Relaxed structures: Fm-3m Cs2TeCl6(100) on I4/mmm Ca4Sb2O(001)

2 cells of Cs2TeCl6(100) on 5 of Ca4Sb2O(001), with [010] along [2-10]; the film is strained by +0.8% and +0.8% in the plane and −0.5% along its normal. The learned potential PET-MAD placed the film on the substrate, for up to three pairs of terminations. DFT then relaxed up to 6 Å on each side of the interface, with the rest of the substrate held and the rest of the film rigid, and the same atoms of each slab alone.

The interface (60 Ca, 48 Cl, 16 Cs, 15 O, 30 Sb and 8 Te atoms), relaxed in r2SCAN+rVV10:
177
Lattice="4.679 9.358 0 -9.358 4.679 0 0 0 60.48" pbc="T T F"
Ca 0 0 7.604
Ca -4.679 4.679 7.604
Ca 0 4.679 7.604
Ca -4.679 9.357 7.604
Ca 0 9.357 7.604
Sb -2.343 2.341 7.841
Sb -7.022 7.02 7.841
Sb -2.343 7.02 7.841
Sb 2.336 7.02 7.841
Sb -2.343 11.699 7.841
Ca -4.678 2.338 10.131
Ca 0.001 2.338 10.131
Ca -7.02 4.676 10.13
O -4.679 4.677 10.073
Ca -2.341 4.676 10.13
O 0 4.677 10.073
Ca 2.338 4.676 10.13
Ca -4.678 7.017 10.131
Ca 0.001 7.017 10.131
O -4.679 9.356 10.073
Ca -2.341 9.355 10.13
O 0 9.356 10.073
Ca 2.338 9.355 10.13
O 4.679 9.356 10.073
Ca -4.678 11.696 10.131
Sb -2.34 2.34 12.398
Sb -7.018 7.019 12.398
Sb -2.339 7.019 12.398
Sb 2.34 7.019 12.398
Sb -2.34 11.697 12.398
Ca 0 0 12.82
Ca -4.679 4.679 12.82
Ca 0 4.679 12.82
Ca -4.679 9.358 12.82
Ca 0 9.358 12.82
Ca -2.34 2.34 15.574
Ca -7.018 7.019 15.574
Ca -2.339 7.019 15.574
Ca 2.34 7.019 15.574
Ca -2.34 11.697 15.574
Sb 0 0 15.996
Sb -4.679 4.679 15.996
Sb 0 4.679 15.996
Sb -4.679 9.358 15.996
Sb 0 9.358 15.996
Ca -4.679 2.339 18.26
O -2.34 2.34 18.26
Ca 0 2.34 18.26
Ca -7.018 4.679 18.26
Ca -2.34 4.679 18.26
Ca 2.339 4.679 18.26
O -7.018 7.019 18.26
Ca -4.679 7.019 18.26
O -2.339 7.019 18.26
Ca 0 7.018 18.26
O 2.34 7.019 18.26
Ca -2.34 9.358 18.26
Ca 2.339 9.358 18.26
Ca -4.679 11.697 18.26
O -2.34 11.697 18.26
Sb 0 0 20.524
Sb -4.679 4.679 20.524
Sb 0 4.679 20.524
Sb -4.679 9.358 20.524
Sb 0 9.358 20.524
Ca -2.34 2.34 20.946
Ca -7.018 7.019 20.946
Ca -2.339 7.019 20.946
Ca 2.34 7.019 20.946
Ca -2.34 11.697 20.946
Ca 0 0 23.7
Ca -4.679 4.679 23.7
Ca 0 4.679 23.7
Ca -4.679 9.358 23.7
Ca 0 9.358 23.7
Sb -2.34 2.34 24.122
Sb -7.018 7.019 24.122
Sb -2.339 7.019 24.122
Sb 2.34 7.019 24.122
Sb -2.34 11.697 24.122
O -4.688 4.667 26.348
Ca -4.681 2.359 26.422
Ca -0.005 2.381 26.391
Ca -7.009 4.684 26.37
O 0.01 4.691 26.359
Ca 2.332 4.673 26.37
Ca -4.673 6.976 26.391
Ca 0.002 7 26.422
Ca -2.331 9.342 26.394
Ca 2.331 9.374 26.393
Ca -4.679 11.697 26.371
O -0.004 0.019 26.453
Ca -2.34 4.679 26.463
O -4.675 9.338 26.454
O 0 9.358 26.519
Sb -7.018 7.018 28.666
Sb 2.397 7.042 28.666
Sb -2.397 11.674 28.668
Ca 0.005 0.057 28.843
Sb -2.335 2.376 28.757
Sb -2.344 6.982 28.757
Ca -4.686 9.301 28.844
Ca 0.001 9.358 28.966
Ca -4.83 4.632 29.179
Ca 0.151 4.725 29.163
Cl -5.656 3.871 31.909
Cl 1.002 5.491 31.907
Cs -4.648 11.703 32.343
Cs -2.324 4.672 32.437
Te -5.792 3.596 34.623
Te 1.148 5.77 34.611
Cl 2.3 8.072 34.6
Cl -2.266 10.652 34.62
Cl -8.091 4.687 34.684
Cl -5.908 9.359 34.673
Cl -3.537 2.425 34.769
Cl -1.108 6.938 34.757
Cl 0.005 3.535 34.853
Cl -4.646 5.828 34.855
Cl -5.866 3.512 37.119
Cl 1.225 5.861 37.112
Cs -6.999 7.027 37.243
Cs 0.019 9.359 37.161
Cs -4.663 11.701 37.204
Cl -1.156 1.151 37.284
Cs -2.318 4.684 37.318
Cl -3.486 8.211 37.284
Te -1.15 1.173 39.823
Cl -3.416 2.355 39.822
Cl 0.029 3.443 39.822
Cl -8.238 4.675 39.822
Cl -4.674 5.925 39.825
Cl -1.22 7.014 39.822
Te -3.49 8.191 39.823
Cl 2.344 8.264 39.825
Cl -5.756 9.373 39.822
Cl -2.311 10.461 39.822
Cl -1.149 1.173 42.371
Cl -5.829 3.511 42.438
Cs -2.321 4.682 42.404
Cl 1.19 5.851 42.438
Cs -6.999 7.023 42.404
Cl -3.488 8.192 42.371
Cs 0.019 9.363 42.404
Cs -4.66 11.701 42.404
Cl -3.559 2.335 44.985
Te -5.829 3.512 44.986
Cl 0.005 3.585 44.987
Cl -8.095 4.694 44.985
Cl -4.65 5.782 44.985
Te 1.189 5.852 44.986
Cl -1.077 7.034 44.985
Cl 2.368 8.122 44.985
Cl -5.899 9.354 44.985
Cl -2.335 10.604 44.987
Cl -5.831 3.512 47.542
Cl 1.188 5.851 47.542
Cs -6.997 7.02 47.536
Cs 0.022 9.36 47.536
Cs -2.317 4.682 47.619
Cs -4.657 11.7 47.619
Cl -1.149 1.173 47.674
Cl -3.489 8.191 47.674
Te -1.151 1.173 50.216
Cl -3.446 2.297 50.155
Cl 0.016 3.45 50.151
Cl -8.212 4.726 50.15
Cl -4.655 5.914 50.151
Cl -1.193 7.065 50.15
Te -3.491 8.192 50.216
Cl 2.364 8.253 50.151
Cl -5.785 9.316 50.155
Cl -2.323 10.468 50.151
Cs -6.996 7.015 52.44
Cs 0.022 9.354 52.44
Cl -1.15 1.178 52.807
Cl -3.489 8.197 52.807

The strained slab of Fm-3m Cs2TeCl6(100) alone (48 Cl, 16 Cs and 8 Te atoms), relaxed in r2SCAN+rVV10:
72
Lattice="4.679 9.358 0 -9.358 4.679 0 0 0 34.56" pbc="T T F"
Cl -5.826 3.513 6.88
Cl 1.192 5.853 6.88
Cs -2.317 4.671 7.243
Cs -4.656 11.69 7.243
Cl -3.532 2.38 9.53
Te -5.827 3.51 9.468
Cl 0.028 3.57 9.529
Cl -8.122 4.636 9.525
Cl -4.662 5.786 9.53
Te 1.192 5.85 9.468
Cl -1.103 6.975 9.525
Cl 2.356 8.125 9.53
Cl -5.872 9.398 9.53
Cl -2.312 10.589 9.529
Cl -5.827 3.509 12.011
Cl 1.192 5.848 12.011
Cl -1.149 1.167 12.137
Cs -2.315 4.677 12.142
Cs -6.995 7.017 12.064
Cl -3.489 8.186 12.137
Cs 0.023 9.357 12.064
Cs -4.654 11.696 12.142
Te -1.147 1.169 14.697
Cl -3.413 2.351 14.695
Cl 0.031 3.439 14.695
Cl -8.235 4.671 14.696
Cl -4.671 5.921 14.698
Cl -1.217 7.011 14.696
Te -3.487 8.188 14.697
Cl 2.347 8.261 14.698
Cl -5.753 9.37 14.695
Cl -2.308 10.458 14.695
Cl -1.146 1.17 17.244
Cl -3.486 8.188 17.244
Cl -5.826 3.508 17.312
Cs -2.318 4.679 17.277
Cl 1.192 5.847 17.312
Cs -6.996 7.02 17.278
Cs 0.022 9.359 17.278
Cs -4.657 11.697 17.277
Cl -3.556 2.332 19.858
Te -5.826 3.509 19.859
Cl 0.008 3.582 19.861
Cl -8.092 4.691 19.858
Cl -4.647 5.779 19.858
Te 1.192 5.848 19.859
Cl -1.074 7.03 19.858
Cl 2.371 8.118 19.858
Cl -5.896 9.35 19.858
Cl -2.332 10.6 19.861
Cl -5.828 3.509 22.416
Cl 1.191 5.848 22.416
Cs -6.994 7.017 22.41
Cs 0.025 9.356 22.41
Cl -1.146 1.169 22.547
Cs -2.314 4.678 22.492
Cl -3.486 8.188 22.547
Cs -4.654 11.697 22.492
Cl -3.443 2.294 25.028
Cl 0.019 3.446 25.024
Cl -8.209 4.722 25.024
Cl -4.652 5.91 25.025
Cl -1.19 7.062 25.024
Cl 2.366 8.25 25.025
Cl -5.782 9.312 25.028
Cl -2.321 10.464 25.024
Te -1.149 1.17 25.089
Te -3.488 8.188 25.089
Cs -6.994 7.011 27.313
Cs 0.025 9.351 27.313
Cl -1.147 1.175 27.68
Cl -3.486 8.193 27.68
